Relaxed point defects in B12Si2Mg (Cmc21)

Each is one defect in a periodic cell, named by the atoms that it adds and removes. Nearby atoms may have rearranged, and its site needn't be the most stable one. Unless it was free, the lattice is the bulk crystal's, which may come from another functional.

One interstitial Mg atom (B192Mg17Si32, charge +2), relaxed in r2SCAN:
241
Lattice="0 10.9976 8.421 0 10.9976 -8.421 -12.1963 0 8.421" pbc="T T T"
Si 0.001 11.956 -7.388
Si -3.008 11.922 -5.188
B -3.028 9.909 -4.689
B -1.585 7.371 -4.48
B -1.426 12.894 -4.486
B -1.62 9.113 -3.951
B -1.413 14.63 -3.959
Si -6.126 10.021 -3.264
B -0.006 3.887 -2.928
B -3.035 9.369 -2.918
B 0 14.885 -2.93
B -4.008 7.817 -2.832
B -2.059 7.821 -2.833
B -5.128 13.329 -2.845
B -0.976 13.339 -2.845
B -5.136 7.786 -1.428
B -0.946 7.796 -1.418
Mg -6.099 11.793 -1.372
Mg -0.09 11.845 -1.362
B -4.013 13.289 -1.43
B -2.101 13.297 -1.431
B -0.965 18.786 -1.418
Mg -3.059 6.325 -1.348
B -6.093 9.313 -1.294
B -3.055 14.816 -1.268
Mg -3.055 17.333 -1.349
B -0.005 20.31 -1.258
Si -9.148 10.089 -0.973
Si -3.051 10.093 -0.982
Si -0.006 15.595 -0.984
B -6.096 6.56 -0.491
B -9.149 12.058 -0.49
B -3.052 12.06 -0.494
B -0.004 17.556 -0.484
B -1.604 3.611 -0.28
B -7.536 9.109 -0.292
B -4.656 9.107 -0.29
B -1.443 9.114 -0.28
B -7.704 14.606 -0.284
B -4.497 14.608 -0.285
B -1.61 14.612 -0.285
B -1.446 20.105 -0.273
B -7.506 7.368 0.247
B -4.682 7.369 0.249
B -7.734 12.865 0.248
B -4.466 12.866 0.246
B -1.644 12.877 0.246
B -1.636 1.868 0.253
B -1.407 7.374 0.259
B -1.415 18.364 0.258
B -3.046 4.41 0.449
B -6.096 9.905 0.436
B -3.054 15.404 0.445
B -0.013 9.92 0.458
B 0.001 20.9 0.453
Si -3.048 6.463 1.033
Si -6.099 11.958 1.02
Si -0.01 11.976 1.03
Si -3.049 17.452 1.035
B -3.054 1.615 1.273
B -6.095 7.108 1.276
B -9.147 12.606 1.278
B -3.052 12.608 1.275
B -6.108 18.117 1.303
B -4.023 3.173 1.365
B -2.074 3.166 1.367
B -11.222 8.656 1.366
B -7.066 8.662 1.359
B -5.125 8.663 1.362
B -0.979 8.664 1.371
B -10.121 14.16 1.365
B -8.172 14.158 1.364
B -4.028 14.16 1.362
B -2.079 14.164 1.364
B -0.966 19.655 1.372
B -7.059 3.228 2.783
B -5.136 3.223 2.782
B -0.957 3.205 2.783
B -10.104 8.695 2.778
B -8.181 8.699 2.776
B -4.015 8.703 2.788
B -2.11 8.688 2.794
Mg -12.167 10.151 2.85
Mg -6.094 10.16 2.846
B -11.235 14.199 2.786
B -7.058 14.199 2.783
B -5.142 14.2 2.781
B -0.966 14.203 2.785
B -3.963 19.639 2.795
B -2.066 19.678 2.793
B -6.106 1.722 2.93
Mg -9.168 4.675 2.861
Mg -3.041 4.666 2.857
B -9.141 7.176 2.945
Mg -0.282 10.23 2.873
B -12.19 12.676 2.945
B -6.099 12.675 2.941
B -0.008 12.684 2.948
Mg -9.142 15.63 2.86
Mg -3.065 15.64 2.856
B -3.058 7.176 2.952
B -3.022 18.148 2.956
Si -6.094 6.408 3.225
Si -0.011 6.395 3.237
Si -9.145 11.9 3.223
Si -3.058 11.901 3.223
Si -6.098 17.397 3.244
B -6.093 4.447 3.724
B -9.144 9.928 3.705
B -3.052 9.932 3.728
B -12.194 15.429 3.721
B -6.1 15.429 3.72
B -0.003 15.429 3.724
B -7.524 1.909 3.931
B -4.658 1.893 3.919
B -10.587 7.375 3.925
B -7.697 7.38 3.925
B -4.499 7.388 3.934
B -1.613 7.379 3.937
B -10.749 12.88 3.931
B -7.541 12.881 3.928
B -4.656 12.884 3.925
B -1.451 12.883 3.93
B -7.707 18.367 3.946
B -4.477 18.359 3.94
B -7.509 3.637 4.463
B -4.683 3.633 4.462
B -10.563 9.116 4.452
B -7.724 9.118 4.452
B -4.468 9.125 4.467
B -1.648 9.114 4.48
B -10.784 14.62 4.465
B -7.511 14.62 4.464
B -4.686 14.625 4.459
B -1.417 14.623 4.464
B -7.743 20.106 4.476
B -4.444 20.085 4.481
B -6.102 1.095 4.644
B -9.142 6.583 4.661
B -3.058 6.588 4.666
B -12.194 12.086 4.66
B -6.097 12.087 4.656
B -0.01 12.086 4.664
B -9.157 17.576 4.669
B -3.034 17.572 4.67
Si -9.149 4.53 5.243
Si -3.049 4.538 5.241
Si -12.19 10.036 5.24
Si -6.098 10.037 5.241
Si -9.149 15.528 5.243
Si -3.046 15.529 5.242
B -9.144 9.357 5.438
B -6.094 3.895 5.492
B -3.058 9.383 5.5
B -6.1 14.883 5.49
B -9.158 20.367 5.512
B -7.062 2.34 5.582
B -10.121 7.822 5.574
B -8.165 7.825 5.576
B -4.032 7.833 5.586
B -2.084 7.827 5.588
B -11.229 13.325 5.579
B -7.068 13.325 5.576
B -5.119 13.336 5.57
B -0.978 13.329 5.58
B -10.137 18.822 5.587
B -8.184 18.821 5.588
B -10.109 2.29 6.996
B -8.186 2.289 6.994
B -11.225 7.793 7.003
B -7.062 7.799 7.009
B -5.15 7.803 7.009
B -10.124 13.289 6.994
B -8.182 13.289 6.99
B -4.001 13.298 6.992
B -2.089 13.291 6.997
B -11.245 18.784 7.001
B -7.056 18.786 6.992
Mg -9.138 6.316 7.07
Mg -6.006 11.844 7.05
Mg -0.001 11.833 7.07
Mg -9.154 17.338 7.068
B -9.148 3.811 7.156
B -12.192 9.329 7.162
B -6.097 9.337 7.172
B -9.154 14.807 7.156
B -3.046 14.816 7.156
Si -9.146 10.104 7.298
Si -12.193 4.596 7.441
Si -6.101 4.598 7.446
Si -3.048 10.092 7.446
Si -6.098 15.595 7.436
B -12.188 6.566 7.942
B -6.103 6.572 7.949
B -9.156 12.068 7.919
B -3.052 12.061 7.932
B -10.592 3.609 8.139
B -10.75 9.12 8.146
B -10.6 14.609 8.139
B -7.707 14.611 8.136
B -4.492 14.616 8.136
B -10.755 20.103 8.142
B -7.537 9.124 8.157
B -4.655 9.117 8.155
B -10.561 1.869 8.673
B -10.776 7.371 8.684
B -7.514 7.378 8.69
B -4.69 7.382 8.694
B -10.575 12.874 8.67
B -7.742 12.88 8.664
B -4.465 12.882 8.668
B -10.784 18.362 8.673
B -9.146 4.403 8.868
B -6.084 9.927 8.909
B -9.153 15.399 8.875
Si -6.126 11.991 9.438
Si -9.144 17.459 9.45
Si -9.146 6.451 9.461
B -12.189 7.112 9.712
Mg -9.09 10.215 9.746
B -9.155 12.627 9.698
B -12.194 18.1 9.703
B -11.232 8.679 9.805
B -7.062 8.687 9.833
B -5.134 8.671 9.818
B -10.138 14.162 9.792
B -8.171 14.168 9.79
B -11.246 14.202 11.21
B -10.133 8.675 11.252
B -8.176 8.67 11.252
Mg -5.208 10.529 11.253
B -9.157 7.156 11.383
Si -12.187 17.39 11.648
Si -9.146 11.936 11.756
B -9.15 9.916 12.184
B -10.605 7.369 12.367
B -10.775 12.89 12.358
B -10.578 9.121 12.898
B -10.789 14.623 12.887
Si -12.193 10.028 13.666
B -11.232 13.331 14.006

One Mg vacancy (B192Mg15Si32, charge -2), loosely relaxed in r2SCAN:
239
Lattice="0 10.9976 8.421 0 10.9976 -8.421 -12.1963 0 8.421" pbc="T T T"
Si 0.001 11.962 -7.423
Mg -0.002 10.162 -5.569
B 0.001 12.675 -5.485
Si -3.049 11.903 -5.196
B -3.049 9.937 -4.701
B -1.602 7.395 -4.498
B -1.44 12.88 -4.494
B -1.634 9.133 -3.961
B -1.411 14.618 -3.958
B 0 12.083 -3.76
Si -6.097 10.032 -3.181
Si 0.001 10.042 -3.172
B 0 3.896 -2.929
B -3.048 9.389 -2.93
B 0 14.877 -2.93
B -4.018 7.833 -2.846
B -2.069 7.84 -2.846
B -5.123 13.329 -2.844
B -0.969 13.32 -2.84
Mg -2.999 6.353 -1.35
B -5.135 7.788 -1.426
B -0.954 7.801 -1.418
Mg -6.095 11.837 -1.357
B -4.005 13.289 -1.422
B -2.084 13.284 -1.417
Mg -3.023 17.348 -1.366
B -0.956 18.8 -1.445
B -6.097 9.311 -1.267
Mg -0.002 11.835 -1.288
B -3.044 14.81 -1.265
B 0 9.324 -1.247
Si 0 4.603 -0.98
Si -9.147 10.09 -0.999
Si -3.04 10.09 -0.972
Si 0 15.592 -0.984
B -6.098 6.56 -0.49
B 0 6.571 -0.484
B -9.147 12.061 -0.494
B -3.044 12.059 -0.482
B 0 17.567 -0.503
B -1.605 3.612 -0.284
B -7.542 9.109 -0.286
B -4.653 9.107 -0.284
B -1.435 9.114 -0.261
B -7.703 14.61 -0.283
B -4.489 14.609 -0.282
B -1.6 14.601 -0.282
B -1.435 20.115 -0.308
B -1.635 1.872 0.244
B -7.512 7.369 0.248
B -1.409 18.378 0.238
B -4.683 7.364 0.25
B -1.406 7.389 0.263
B -7.734 12.87 0.251
B -4.456 12.869 0.255
B -1.613 12.852 0.266
B -3.047 4.411 0.447
B -6.096 9.902 0.445
B -3.042 15.403 0.445
B 0.001 20.907 0.421
B 0.001 9.905 0.487
Si -3.041 6.468 1.031
Si -6.095 11.959 1.029
Si -3.043 17.459 1.023
B -3.047 1.614 1.277
B -6.101 7.107 1.276
B 0.001 7.133 1.288
B -11.224 8.674 1.35
B -9.147 12.611 1.276
B -3.041 12.609 1.285
B -6.093 18.105 1.276
B -0.97 19.672 1.35
B -4.02 3.168 1.367
B -2.075 3.165 1.365
B -7.071 8.664 1.363
B -5.125 8.656 1.363
B -0.96 8.697 1.414
B -10.119 14.163 1.364
B -8.174 14.166 1.366
B -4.015 14.164 1.367
B -2.065 14.16 1.365
B -7.061 3.205 2.786
B -5.139 3.205 2.785
B -0.957 3.202 2.785
B -10.106 8.712 2.778
B -8.185 8.706 2.784
B -4.008 8.694 2.781
B -2.086 8.706 2.769
B -11.237 14.199 2.786
B -7.057 14.204 2.784
B -5.134 14.202 2.786
B -0.95 14.213 2.787
B -4.01 19.705 2.783
B -2.089 19.709 2.779
B -6.101 1.682 2.946
Mg -9.187 4.646 2.853
Mg -3.033 4.673 2.853
B -9.151 7.185 2.941
B -3.056 7.178 2.946
Mg -6.053 10.148 2.854
B -6.094 12.68 2.946
Mg -3.013 15.643 2.853
Mg -9.168 15.671 2.853
B -3.044 18.183 2.94
Si -6.103 6.401 3.227
Si 0.001 6.411 3.225
Si -9.146 11.903 3.225
Si -3.032 11.893 3.232
Si -6.092 17.399 3.227
Si 0.001 17.411 3.224
B -6.099 4.433 3.721
B -9.144 9.937 3.72
B -3.047 9.923 3.711
B -12.195 15.434 3.722
B -6.095 15.431 3.721
B -7.548 1.884 3.925
B -4.656 1.886 3.927
B -10.592 7.396 3.923
B -7.708 7.386 3.926
B -4.5 7.378 3.927
B -1.612 7.392 3.918
B -10.754 12.879 3.928
B -7.539 12.885 3.926
B -4.646 12.88 3.925
B -1.434 12.893 3.923
B -7.695 18.374 3.928
B -4.486 18.384 3.925
B -1.641 9.124 4.44
B -7.512 3.628 4.462
B -4.685 3.625 4.462
B -10.562 9.134 4.46
B -7.735 9.127 4.462
B -4.463 9.12 4.457
B -10.784 14.617 4.464
B -7.511 14.624 4.461
B -4.684 14.624 4.463
B -1.41 14.63 4.463
B -7.732 20.116 4.458
B -4.46 20.126 4.461
B 0 12.099 4.634
B -6.101 1.091 4.658
B -9.153 6.595 4.657
B -3.053 6.587 4.655
B -6.096 12.088 4.657
B -9.143 17.584 4.655
B -3.044 17.593 4.656
Si 0 10.06 5.033
Si -9.148 4.541 5.241
Si -3.049 4.533 5.241
Si -6.097 10.032 5.24
Si -9.145 15.531 5.24
Si -3.047 15.539 5.242
B -6.098 3.884 5.49
B -9.148 9.389 5.492
B -3.053 9.375 5.479
B -6.099 14.882 5.49
B -9.144 20.372 5.479
B -7.072 2.332 5.575
B -10.127 7.841 5.575
B -8.178 7.831 5.576
B -4.032 7.824 5.571
B -2.082 7.837 5.564
B -11.226 13.319 5.582
B -7.072 13.33 5.576
B -5.123 13.328 5.576
B -0.963 13.335 5.576
B -10.113 18.835 5.563
B -8.164 18.82 5.573
B -10.111 2.295 6.991
B -8.189 2.295 6.994
B -11.243 7.801 7.002
B -7.061 7.788 6.995
B -5.14 7.788 6.992
Mg -0.006 11.739 6.991
B -10.112 13.284 7.004
B -8.192 13.289 6.998
B -4.008 13.292 6.995
B -2.085 13.293 6.99
B -11.24 18.8 6.975
B -7.056 18.785 6.992
Mg -9.205 6.351 7.071
B 0 9.335 7.079
Mg -6.11 11.837 7.064
Mg -9.179 17.348 7.055
B -9.147 3.819 7.156
B -6.1 9.311 7.155
B -9.152 14.81 7.155
B -3.05 14.816 7.156
Si -6.096 4.593 7.438
Si -9.155 10.089 7.449
Si -3.049 10.091 7.422
Si -6.099 15.591 7.438
B -6.097 6.56 7.93
B -9.152 12.059 7.939
B -3.049 12.061 7.927
B -10.591 3.612 8.136
B -7.543 9.107 8.137
B -4.653 9.109 8.135
B -10.596 14.602 8.139
B -7.707 14.608 8.138
B -4.493 14.61 8.139
B -10.761 20.115 8.113
B -10.761 9.114 8.16
B -10.559 1.872 8.665
B -10.789 7.389 8.684
B -7.511 7.364 8.671
B -4.682 7.369 8.668
B -10.581 12.852 8.688
B -7.739 12.869 8.675
B -4.46 12.87 8.672
B -10.785 18.378 8.659
B -9.147 4.411 8.867
B -6.098 9.902 8.867
B -9.152 15.403 8.866
Si -9.151 17.459 9.444
Si -9.153 6.468 9.452
Si -12.195 11.864 9.535
Si -6.098 11.959 9.45
B -9.152 12.609 9.706
B -12.195 18.118 9.69
B -11.234 8.696 9.835
B -7.069 8.656 9.785
B -5.124 8.664 9.784
B -10.129 14.16 9.786
B -8.179 14.164 9.788
B -10.109 8.706 11.19
B -8.187 8.693 11.203
B -11.245 14.212 11.209
Mg -6.147 10.148 11.276
B -9.139 7.178 11.367
B -12.195 12.681 11.355
Si -9.162 11.892 11.652
B -9.147 9.923 12.133
B -12.194 15.446 12.148
B -10.583 7.393 12.339
B -10.76 12.891 12.345
B -10.554 9.125 12.861
B -10.785 14.629 12.885
B -11.233 13.333 13.998
